Relaxed structures from a DFT study of the etch step (*Si)3SiBr + HBr(g) → (*Si)2SiBr2 + *SiH (HBr breaking the Si-Si back bond) on Si(111), with one Br on each top Si atom

They can include metastable forms and reference structures, such as a clean host or a free molecule. Learned potentials proposed many of the starting structures, and made any amorphous part.

A slab (Br10H10Si54), relaxed in r2SCAN+rVV10 with the first 27 atoms held:
74
Lattice="11.531 0 0 -5.7655 9.9861 0 0 0 27.5" pbc="T T F"
H 1.922 1.11 6
H 5.765 1.11 6
H 9.609 1.11 6
H 0 4.438 6
H 3.844 4.438 6
H 7.687 4.438 6
H -1.922 7.767 6
H 1.922 7.767 6
H 5.766 7.767 6
Si 1.922 1.11 7.496
Si 5.765 1.11 7.496
Si 9.609 1.11 7.496
Si 0 4.438 7.496
Si 3.844 4.438 7.496
Si 7.687 4.438 7.496
Si -1.922 7.767 7.496
Si 1.922 7.767 7.496
Si 5.766 7.767 7.496
Si 0 0 8.28
Si 3.844 0 8.28
Si 7.687 0 8.28
Si -1.922 3.329 8.28
Si 1.922 3.329 8.28
Si 5.766 3.329 8.28
Si -3.844 6.657 8.28
Si 0 6.657 8.28
Si 3.844 6.657 8.28
Si 0.001 0 10.628
Si 3.843 0 10.629
Si 7.688 0.002 10.63
Si -1.921 3.329 10.629
Si 1.923 3.328 10.629
Si 5.766 3.33 10.629
Si -3.843 6.659 10.629
Si 0 6.658 10.629
Si 3.844 6.659 10.629
Si 0.001 2.22 11.415
Si 3.845 2.22 11.415
Si 7.688 2.22 11.417
Si -1.921 5.548 11.416
Si 1.923 5.549 11.416
Si 5.766 5.548 11.416
Si -3.843 8.878 11.419
Si 0.001 8.877 11.415
Si 3.845 8.878 11.415
Si 0.002 2.217 13.771
Si 3.844 2.219 13.771
Si 7.687 2.22 13.773
Si 1.924 5.549 13.773
Si -1.923 5.55 13.772
Si 5.767 5.551 13.772
Si -3.844 8.877 13.775
Si -0.001 8.879 13.772
Si 3.845 8.878 13.771
Si 1.924 1.111 14.544
Si 5.766 1.111 14.543
Si 9.609 1.11 14.541
Si 0 4.437 14.532
Si 3.847 4.438 14.536
Si 7.688 4.439 14.543
Si -1.921 7.769 14.545
Si 1.922 7.77 14.536
Si 5.766 7.768 14.545
Br 1.924 1.116 16.769
Br 5.771 1.108 16.768
Br 9.613 1.111 16.766
Br -0.017 4.43 16.763
Br 3.86 4.429 16.766
Br 7.687 4.441 16.768
Br -1.915 7.767 16.77
Br 1.927 7.782 16.765
Br 5.764 7.765 16.77
H 1.884 5.504 18.545
Br 1.956 5.571 19.966

A slab (Br10H10Si54), relaxed in r2SCAN+rVV10 with the first 27 atoms held:
74
Lattice="11.531 0 0 -5.7655 9.9861 0 0 0 27.5" pbc="T T F"
H 1.922 1.11 6
H 5.765 1.11 6
H 9.609 1.11 6
H 0 4.438 6
H 3.844 4.438 6
H 7.687 4.438 6
H -1.922 7.767 6
H 1.922 7.767 6
H 5.766 7.767 6
Si 1.922 1.11 7.496
Si 5.765 1.11 7.496
Si 9.609 1.11 7.496
Si 0 4.438 7.496
Si 3.844 4.438 7.496
Si 7.687 4.438 7.496
Si -1.922 7.767 7.496
Si 1.922 7.767 7.496
Si 5.766 7.767 7.496
Si 0 0 8.28
Si 3.844 0 8.28
Si 7.687 0 8.28
Si -1.922 3.329 8.28
Si 1.922 3.329 8.28
Si 5.766 3.329 8.28
Si -3.844 6.657 8.28
Si 0 6.657 8.28
Si 3.844 6.657 8.28
Si 0 0 10.63
Si 3.845 0 10.629
Si 7.688 -0.001 10.629
Si -1.922 3.328 10.629
Si 1.922 3.329 10.629
Si 5.766 3.328 10.629
Si -3.843 6.659 10.628
Si 0.001 6.657 10.629
Si 3.844 6.657 10.629
Si 0.001 2.218 11.416
Si 3.845 2.218 11.415
Si 7.689 2.218 11.415
Si -1.921 5.548 11.414
Si 1.923 5.547 11.415
Si 5.768 5.548 11.414
Si -3.842 8.877 11.417
Si 0.001 8.876 11.417
Si 3.844 8.875 11.417
Si 0.001 2.219 13.772
Si 3.846 2.218 13.771
Si 7.689 2.219 13.771
Si -1.922 5.549 13.769
Si 1.923 5.548 13.77
Si 5.769 5.548 13.768
Si -3.842 8.878 13.774
Si 0.002 8.875 13.773
Si 3.845 8.876 13.774
Si 1.923 1.111 14.543
Si 5.768 1.109 14.539
Si 9.611 1.109 14.541
Si 0 4.439 14.535
Si 3.848 4.438 14.533
Si 7.689 4.437 14.537
Si -1.92 7.767 14.539
Si 1.924 7.765 14.543
Si 5.768 7.767 14.54
Br 1.924 1.116 16.771
Br 5.767 1.11 16.764
Br 9.613 1.111 16.766
Br -0.007 4.444 16.761
Br 3.851 4.443 16.759
Br 7.689 4.44 16.763
Br -1.92 7.767 16.765
Br 1.924 7.757 16.77
Br 5.768 7.765 16.765
Br 1.91 3.636 19.789
H 1.974 3.855 21.19

A slab (Br10H10Si54), relaxed in r2SCAN+rVV10 with the first 27 atoms held:
74
Lattice="11.531 0 0 -5.7655 9.9861 0 0 0 27.5" pbc="T T F"
H 1.922 1.11 6
H 5.765 1.11 6
H 9.609 1.11 6
H 0 4.438 6
H 3.844 4.438 6
H 7.687 4.438 6
H -1.922 7.767 6
H 1.922 7.767 6
H 5.766 7.767 6
Si 1.922 1.11 7.496
Si 5.765 1.11 7.496
Si 9.609 1.11 7.496
Si 0 4.438 7.496
Si 3.844 4.438 7.496
Si 7.687 4.438 7.496
Si -1.922 7.767 7.496
Si 1.922 7.767 7.496
Si 5.766 7.767 7.496
Si 0 0 8.28
Si 3.844 0 8.28
Si 7.687 0 8.28
Si -1.922 3.329 8.28
Si 1.922 3.329 8.28
Si 5.766 3.329 8.28
Si -3.844 6.657 8.28
Si 0 6.657 8.28
Si 3.844 6.657 8.28
Si 0.001 0 10.629
Si 3.844 -0.001 10.629
Si 7.688 0 10.629
Si -1.922 3.328 10.629
Si 1.922 3.328 10.629
Si 5.766 3.328 10.629
Si -3.844 6.657 10.629
Si 0 6.656 10.629
Si 3.844 6.657 10.629
Si 0.001 2.218 11.416
Si 3.845 2.218 11.416
Si 7.688 2.218 11.416
Si -1.922 5.547 11.417
Si 1.922 5.547 11.415
Si 5.766 5.547 11.416
Si -3.843 8.876 11.416
Si 0.001 8.875 11.416
Si 3.844 8.876 11.415
Si 0.001 2.217 13.771
Si 3.845 2.219 13.771
Si 7.689 2.219 13.773
Si -1.922 5.547 13.772
Si 1.922 5.547 13.77
Si 5.767 5.547 13.772
Si -3.843 8.876 13.771
Si 0 8.874 13.771
Si 3.844 8.875 13.771
Si 1.924 1.109 14.54
Si 5.767 1.108 14.539
Si 9.611 1.108 14.538
Si 0.001 4.436 14.539
Si 3.845 4.437 14.538
Si 7.689 4.437 14.542
Si -1.921 7.766 14.539
Si 1.922 7.766 14.539
Si 5.767 7.766 14.539
Br 1.932 1.113 16.765
Br 5.767 1.101 16.766
Br 9.612 1.109 16.764
Br 0 4.437 16.765
Br 3.84 4.44 16.764
Br 7.685 4.434 16.769
Br -1.921 7.763 16.765
Br 1.924 7.765 16.765
Br 5.769 7.765 16.764
Br 5.608 3.262 19.803
H 5.595 3.251 21.223

A slab (Br10H10Si54), relaxed in r2SCAN+rVV10 with the first 27 atoms held:
74
Lattice="11.531 0 0 -5.7655 9.9861 0 0 0 27.5" pbc="T T F"
H 1.922 1.11 6
H 5.765 1.11 6
H 9.609 1.11 6
H 0 4.438 6
H 3.844 4.438 6
H 7.687 4.438 6
H -1.922 7.767 6
H 1.922 7.767 6
H 5.766 7.767 6
Si 1.922 1.11 7.496
Si 5.765 1.11 7.496
Si 9.609 1.11 7.496
Si 0 4.438 7.496
Si 3.844 4.438 7.496
Si 7.687 4.438 7.496
Si -1.922 7.767 7.496
Si 1.922 7.767 7.496
Si 5.766 7.767 7.496
Si 0 0 8.28
Si 3.844 0 8.28
Si 7.687 0 8.28
Si -1.922 3.329 8.28
Si 1.922 3.329 8.28
Si 5.766 3.329 8.28
Si -3.844 6.657 8.28
Si 0 6.657 8.28
Si 3.844 6.657 8.28
Si -0.007 0.015 10.629
Si 7.695 0.016 10.628
Si -1.922 3.342 10.623
Si 1.946 3.323 10.64
Si 5.741 3.321 10.64
Si 3.844 6.67 10.646
Si -1.923 9.926 10.567
Si 0.033 6.625 10.65
Si 7.654 6.623 10.651
Si 3.844 2.117 11.347
Si 0.001 2.242 11.408
Si 7.687 2.242 11.408
Si -1.921 5.554 11.428
Si -3.846 8.866 11.352
Si 0.002 8.868 11.352
Si 3.844 8.891 11.439
Si 1.973 5.533 11.505
Si 5.715 5.532 11.506
H 3.854 3.693 13.645
Si 3.849 2.191 13.685
Si -3.798 8.973 13.675
Si -0.039 8.969 13.675
Si -0.004 2.303 13.761
Si 7.696 2.301 13.762
Si -1.92 5.6 13.788
Si 3.846 8.951 13.805
Si 1.939 5.659 13.902
Si 5.755 5.665 13.904
Si 1.901 1.173 14.495
Si 5.795 1.166 14.496
Si 9.612 1.191 14.543
Si -1.92 7.833 14.506
Si 1.842 7.915 14.495
Si 5.852 7.921 14.498
Si 0.012 4.51 14.589
Si 7.68 4.509 14.589
Si 3.847 5.183 15.259
Br 3.855 3.272 16.35
Br 1.751 1.047 16.718
Br 5.942 1.041 16.72
Br -1.923 7.775 16.728
Br 1.428 8.055 16.662
Br 6.254 8.062 16.667
Br 9.611 1.123 16.77
Br 0.034 4.453 16.815
Br 7.658 4.453 16.816
Br 3.842 6.195 17.262

A slab (Br10H10Si54), relaxed in r2SCAN+rVV10 with the first 27 atoms held:
74
Lattice="11.531 0 0 -5.7655 9.9861 0 0 0 27.5" pbc="T T F"
H 1.922 1.11 6
H 5.766 1.11 6
H 9.609 1.11 6
H 0 4.438 6
H 3.844 4.438 6
H 7.687 4.438 6
H -1.922 7.767 6
H 1.922 7.767 6
H 5.766 7.767 6
Si 1.922 1.11 7.496
Si 5.766 1.11 7.496
Si 9.609 1.11 7.496
Si 0 4.438 7.496
Si 3.844 4.438 7.496
Si 7.687 4.438 7.496
Si -1.922 7.767 7.496
Si 1.922 7.767 7.496
Si 5.766 7.767 7.496
Si 0 0 8.28
Si 3.844 0 8.28
Si 7.687 0 8.28
Si -1.922 3.329 8.28
Si 1.922 3.329 8.28
Si 5.766 3.329 8.28
Si -3.844 6.658 8.28
Si 0 6.658 8.28
Si 3.844 6.658 8.28
Si -0.007 0.015 10.629
Si 7.696 0.016 10.63
Si -1.92 3.344 10.624
Si 1.945 3.324 10.641
Si 5.742 3.322 10.64
Si 0.033 6.629 10.65
Si 7.656 6.625 10.65
Si 3.845 6.671 10.646
Si -1.923 9.928 10.567
Si 3.843 2.12 11.347
Si 0.002 2.243 11.408
Si 7.688 2.242 11.41
Si -1.919 5.556 11.428
Si -3.846 8.867 11.355
Si 0.003 8.873 11.355
Si 3.846 8.891 11.443
Si 1.973 5.536 11.503
Si 5.718 5.532 11.503
Si 3.845 2.187 13.685
H 3.844 3.689 13.656
Si -3.8 8.97 13.679
Si -0.038 8.973 13.681
Si -0.004 2.3 13.763
Si 7.695 2.301 13.765
Si -1.918 5.599 13.79
Si 3.846 8.947 13.812
Si 1.939 5.66 13.9
Si 5.757 5.658 13.9
Si 1.899 1.168 14.5
Si 5.791 1.173 14.504
Si 9.611 1.189 14.547
Si -1.918 7.834 14.51
Si 1.841 7.916 14.503
Si 5.852 7.913 14.503
Si 0.014 4.508 14.589
Si 7.683 4.509 14.59
Si 3.847 5.177 15.244
Br 3.824 3.286 16.369
Br 1.743 1.049 16.724
Br 5.945 1.072 16.728
Br -1.913 7.78 16.733
Br 1.421 8.082 16.668
Br 6.286 8.055 16.666
Br 9.614 1.123 16.774
Br 0.034 4.46 16.816
Br 7.661 4.459 16.818
Br 3.842 6.233 17.217
